Relaxed point defects in KCs3Na8B4O12 (Pmm2)

Each is one defect in a periodic cell, named by the atoms that it adds and removes. Nearby atoms may have rearranged, and its site needn't be the most stable one. Unless it was free, the lattice is the bulk crystal's, which may come from another functional.

F in place of one O atom (B16Cs12FK4Na32O47, charge +1), loosely relaxed in r2SCAN:
112
Lattice="0 -12.3594 0 0 -6.1797 11.1333 -11.4773 -6.1797 0" pbc="T T T"
O -8.621 -12.362 0.211
O -2.856 -12.357 0.211
O -8.621 -6.177 0.211
O -2.857 -6.183 0.211
K -5.739 -12.359 0.517
K 0 -12.355 0.541
K -5.739 -6.179 0.518
K 0 -6.182 0.541
B -5.739 -15.449 1.229
B -5.739 -9.27 1.23
B 0 -9.27 1.247
B 0 -3.091 1.219
O -10.284 -9.27 1.949
O -1.194 -3.09 1.948
Na -8.594 -17.119 2.006
O -10.287 -15.449 1.99
O -6.928 -15.449 1.97
O -4.54 -15.45 1.954
Na -8.592 -13.781 2.007
Na -2.868 -13.78 2.013
Na -8.61 -10.939 2.012
Na -2.885 -10.939 2.007
O -6.938 -9.27 1.953
O -4.55 -9.271 1.971
O -1.191 -9.27 1.99
Na -8.61 -7.6 2.012
Na -2.885 -7.601 2.007
Na -2.868 -4.76 2.012
Na 0 -10.797 3.422
Na -0.001 -7.741 3.42
Na -5.719 -16.897 3.526
Na -5.716 -14.002 3.527
Na 0 -14.021 3.527
Na -5.765 -10.719 3.527
Na -5.763 -7.822 3.527
Na -0.001 -4.518 3.528
O -9.815 -18.532 3.622
O -9.814 -12.366 3.622
O -7.425 -12.372 3.622
O -1.664 -12.353 3.622
O -4.054 -12.348 3.623
O -7.425 -6.168 3.622
O -4.054 -6.191 3.623
O -1.664 -6.187 3.622
B -8.617 -18.527 4.352
B -8.617 -12.372 4.351
B -2.861 -12.348 4.352
B -2.862 -6.192 4.352
Cs -2.872 -15.45 4.83
Cs -8.529 -15.45 4.807
Cs -8.607 -9.27 4.83
Cs -2.952 -9.27 4.806
O -5.745 -15.45 5.402
O -5.733 -9.271 5.402
O -0.001 -3.091 5.418
F -0.002 -9.275 5.468
O -8.624 -18.509 5.736
O -8.624 -12.39 5.735
O -2.854 -12.328 5.736
O -2.854 -6.211 5.736
Cs -5.739 -18.539 6.281
Cs -5.739 -12.361 6.281
Cs 0 -12.418 6.292
Cs 0 -6.125 6.292
B -0.001 -15.45 6.799
B -5.744 -15.45 6.783
B -5.734 -9.27 6.784
B 0 -9.271 6.958
O -10.286 -21.631 7.533
O -10.269 -15.452 7.509
O -6.94 -15.45 7.516
O -4.556 -15.449 7.521
O -1.192 -15.449 7.534
O -6.922 -9.27 7.522
O -4.537 -9.27 7.516
O -1.208 -9.269 7.511
Na -8.604 -19.98 7.594
Na -8.557 -17.131 7.607
Na -2.874 -17.099 7.594
Na -8.557 -13.768 7.607
Na -2.874 -13.8 7.594
Na -2.92 -10.951 7.607
Na -8.603 -10.919 7.594
Na -2.92 -7.589 7.608
Na -5.742 -20.21 9.129
Na -5.735 -16.868 9.129
Na 0 -16.863 9.147
Na -5.736 -14.031 9.129
Na 0 -14.035 9.147
Na -5.742 -10.688 9.128
O -9.808 -18.526 9.229
O -7.414 -18.539 9.24
O -4.064 -18.538 9.24
O -9.808 -12.374 9.229
O -7.414 -12.36 9.24
O -4.064 -12.358 9.24
O -1.67 -12.347 9.229
Na 0 -10.743 9.213
Na -0.001 -7.799 9.217
O -1.67 -6.194 9.229
B -8.612 -18.537 9.965
B -2.865 -18.542 9.965
B -8.612 -12.362 9.965
B -2.866 -12.357 9.965
Cs -8.602 -21.629 10.431
Cs -2.875 -15.45 10.431
Cs -8.584 -15.45 10.45
Cs -2.893 -9.27 10.451
O -5.731 -15.45 10.979
O 0 -15.452 11.002
O -5.747 -9.27 10.979
O 0 -9.273 10.966

F in place of one O atom (B16Cs12FK4Na32O47, charge -1), relaxed in r2SCAN:
112
Lattice="0 -12.3594 0 0 -6.1797 11.1333 -11.4773 -6.1797 0" pbc="T T T"
O -2.93 -12.372 0.263
O -8.568 -12.35 0.259
O -8.546 -6.194 0.266
O -2.91 -6.169 0.258
K 0 -6.279 0.537
K -11.472 -18.377 0.591
K -5.752 -12.383 0.57
K -5.727 -6.202 0.569
B -0.001 -9.255 1.1
B -5.732 -15.457 1.242
B -5.747 -9.277 1.242
B 0 -3.048 1.291
O -10.279 -15.461 1.819
O -1.2 -9.278 1.819
Na -8.56 -17.098 2.019
O -4.547 -15.468 1.983
O -6.929 -15.449 1.968
Na -8.587 -13.807 2.023
Na -2.879 -13.798 2.026
Na -8.604 -10.928 2.026
Na -2.917 -10.918 2.019
O -10.279 -9.263 2.017
O -6.932 -9.29 1.983
O -4.55 -9.269 1.967
Na -8.598 -7.62 2.026
Na -2.893 -7.626 2.022
Na -2.875 -4.747 2.027
O -1.198 -3.084 2.017
Na 0 -10.82 3.255
Na -0.001 -7.797 3.382
Na 0.001 -4.477 3.525
O -9.764 -18.514 3.577
Na -5.749 -16.901 3.558
Na -5.754 -14.034 3.559
Na 0.001 -13.935 3.572
O -9.785 -12.373 3.577
O -7.398 -12.366 3.607
O -4.1 -12.382 3.604
O -1.714 -12.334 3.578
Na -5.732 -10.724 3.558
Na -5.727 -7.854 3.558
O -7.379 -6.202 3.603
O -4.083 -6.184 3.608
O -1.695 -6.193 3.578
B -8.577 -18.552 4.326
B -8.597 -12.374 4.326
B -2.901 -12.37 4.325
B -2.883 -6.193 4.326
Cs -2.875 -15.448 4.839
F -0.005 -9.406 4.787
Cs -8.605 -9.271 4.838
Cs -8.728 -15.471 4.933
Cs -2.749 -9.289 4.931
O -5.772 -15.47 5.42
O -0.001 -15.271 5.359
O -5.704 -9.292 5.419
O -8.58 -18.584 5.707
O -8.608 -12.374 5.709
O -2.898 -12.399 5.707
O -2.872 -6.194 5.709
Cs 0 -5.989 6.122
Cs -5.706 -18.569 6.313
Cs -5.78 -12.393 6.314
Cs 0 -12.061 6.255
B -0.001 -15.358 6.729
B -5.768 -15.469 6.8
B -5.71 -9.289 6.799
O -10.285 -21.607 7.466
O -6.953 -15.469 7.545
O -4.568 -15.467 7.529
O -1.194 -15.423 7.465
B -11.47 -15.114 7.503
O -6.91 -9.29 7.529
O -4.525 -9.285 7.544
Na -8.617 -19.992 7.582
Na -8.565 -17.206 7.635
Na -2.867 -17.122 7.586
Na -8.906 -13.85 7.618
Na -2.861 -13.807 7.583
Na -2.909 -11.02 7.635
Na -8.611 -10.947 7.588
Na -2.582 -7.666 7.621
O -10.273 -15.819 7.708
O -1.203 -9.618 7.718
Na 0 -16.813 9.036
Na 0 -14.024 9.038
Na -5.701 -20.217 9.129
Na -5.781 -14.037 9.13
Na -5.746 -16.873 9.154
Na -5.733 -10.694 9.154
O -9.782 -18.675 9.31
O -7.394 -18.56 9.269
O -4.086 -18.541 9.262
O -1.706 -18.348 9.331
O -1.696 -12.492 9.309
O -7.395 -12.362 9.263
O -4.084 -12.378 9.268
O -9.775 -12.17 9.337
Na 0.001 -10.806 9.257
Na -0.007 -7.52 9.439
B -8.584 -18.584 10.012
B -2.911 -18.486 10.017
B -2.895 -12.402 10.011
B -8.569 -12.309 10.02
Cs -8.599 -21.623 10.403
Cs -8.632 -15.459 10.427
Cs -2.879 -15.442 10.401
Cs -2.847 -9.278 10.43
O -0.001 -15.406 10.857
O -5.752 -15.449 10.992
O -5.727 -9.27 10.992
O -0.001 -9.155 11.049

F in place of one O atom (B16Cs12FK4Na32O47, atomic moments summing to 0.5 μB), loosely relaxed in r2SCAN:
112
Lattice="0 -12.3594 0 0 -6.1797 11.1333 -11.4773 -6.1797 0" pbc="T T T"
O -8.589 -12.364 0.239
O -2.885 -12.361 0.234
O -8.592 -6.184 0.234
O -2.889 -6.182 0.238
K -5.745 -12.377 0.554
K 0.001 -12.221 0.616
K -0.001 -6.253 0.553
K -5.733 -6.198 0.552
B 0 -9.253 1.148
B -5.74 -15.457 1.24
B -5.739 -9.277 1.239
B -0.001 -3.073 1.256
O -10.28 -15.447 1.871
O -1.197 -9.264 1.872
Na -8.572 -17.102 2.019
O -6.932 -15.451 1.974
O -4.547 -15.459 1.971
Na -8.587 -13.795 2.029
Na -2.874 -13.787 2.022
Na -8.608 -10.934 2.025
Na -2.906 -10.921 2.018
O -10.282 -9.261 1.984
O -6.931 -9.281 1.971
O -4.547 -9.269 1.974
Na -8.603 -7.609 2.024
Na -2.889 -7.614 2.029
Na -2.871 -4.753 2.026
O -1.196 -3.08 1.984
Na -0.002 -10.767 3.348
Na -0.002 -7.778 3.415
Na 0 -4.48 3.524
O -9.789 -18.513 3.597
Na -5.737 -16.895 3.553
Na -5.743 -14.027 3.557
Na -0.002 -13.981 3.553
O -9.798 -12.353 3.605
O -7.405 -12.37 3.622
O -4.082 -12.373 3.613
O -1.691 -12.333 3.597
Na -5.74 -10.715 3.553
Na -5.735 -7.848 3.556
O -7.397 -6.194 3.614
O -4.074 -6.189 3.622
O -1.681 -6.172 3.606
B -8.596 -18.542 4.334
B -8.604 -12.372 4.341
B -2.883 -12.361 4.334
B -2.875 -6.19 4.342
Cs -2.88 -15.453 4.83
Cs -8.599 -9.275 4.83
Cs -8.663 -15.459 4.874
Cs -2.82 -9.276 4.875
F 0 -9.336 4.948
O -5.762 -15.466 5.42
O -0.001 -15.34 5.383
O -5.718 -9.287 5.421
O -8.602 -18.558 5.718
O -8.612 -12.392 5.726
O -2.876 -12.375 5.718
O -2.867 -6.208 5.727
Cs -0.003 -6.066 6.188
Cs -5.731 -18.559 6.297
Cs -5.747 -12.379 6.295
Cs -0.001 -12.16 6.275
B -5.758 -15.464 6.799
B -0.001 -15.392 6.758
B -5.72 -9.285 6.8
B -11.474 -15.173 7.384
O -10.283 -21.618 7.49
O -6.951 -15.459 7.536
O -4.56 -15.465 7.527
O -1.196 -15.435 7.49
O -6.919 -9.289 7.528
O -4.528 -9.278 7.537
Na -8.613 -19.993 7.583
Na -8.564 -17.181 7.619
Na -2.87 -17.11 7.586
Na -8.667 -13.8 7.624
Na -2.866 -13.808 7.584
Na -2.912 -10.996 7.616
Na -8.61 -10.934 7.583
Na -2.814 -7.617 7.623
O -10.257 -15.65 7.702
O -1.219 -9.457 7.706
Na -5.74 -20.217 9.132
Na -5.735 -16.878 9.145
Na -0.001 -16.837 9.073
Na -5.739 -14.038 9.131
Na -0.002 -14.022 9.072
Na -5.745 -10.7 9.145
O -4.07 -18.556 9.249
O -7.41 -12.379 9.248
O -9.794 -18.611 9.273
O -7.403 -18.553 9.256
O -4.076 -12.372 9.255
O -1.686 -12.427 9.271
O -9.8 -12.289 9.271
Na -0.001 -10.8 9.253
O -1.68 -6.108 9.27
Na -0.001 -7.652 9.4
B -8.597 -18.567 9.992
B -2.882 -18.524 9.988
B -2.882 -12.385 9.991
B -8.598 -12.346 9.988
Cs -8.601 -21.633 10.409
Cs -2.88 -15.451 10.409
Cs -8.601 -15.466 10.45
Cs -2.879 -9.284 10.451
O 0 -15.428 10.902
O -5.737 -15.458 10.989
O -5.744 -9.279 10.989
O 0 -9.245 11.006
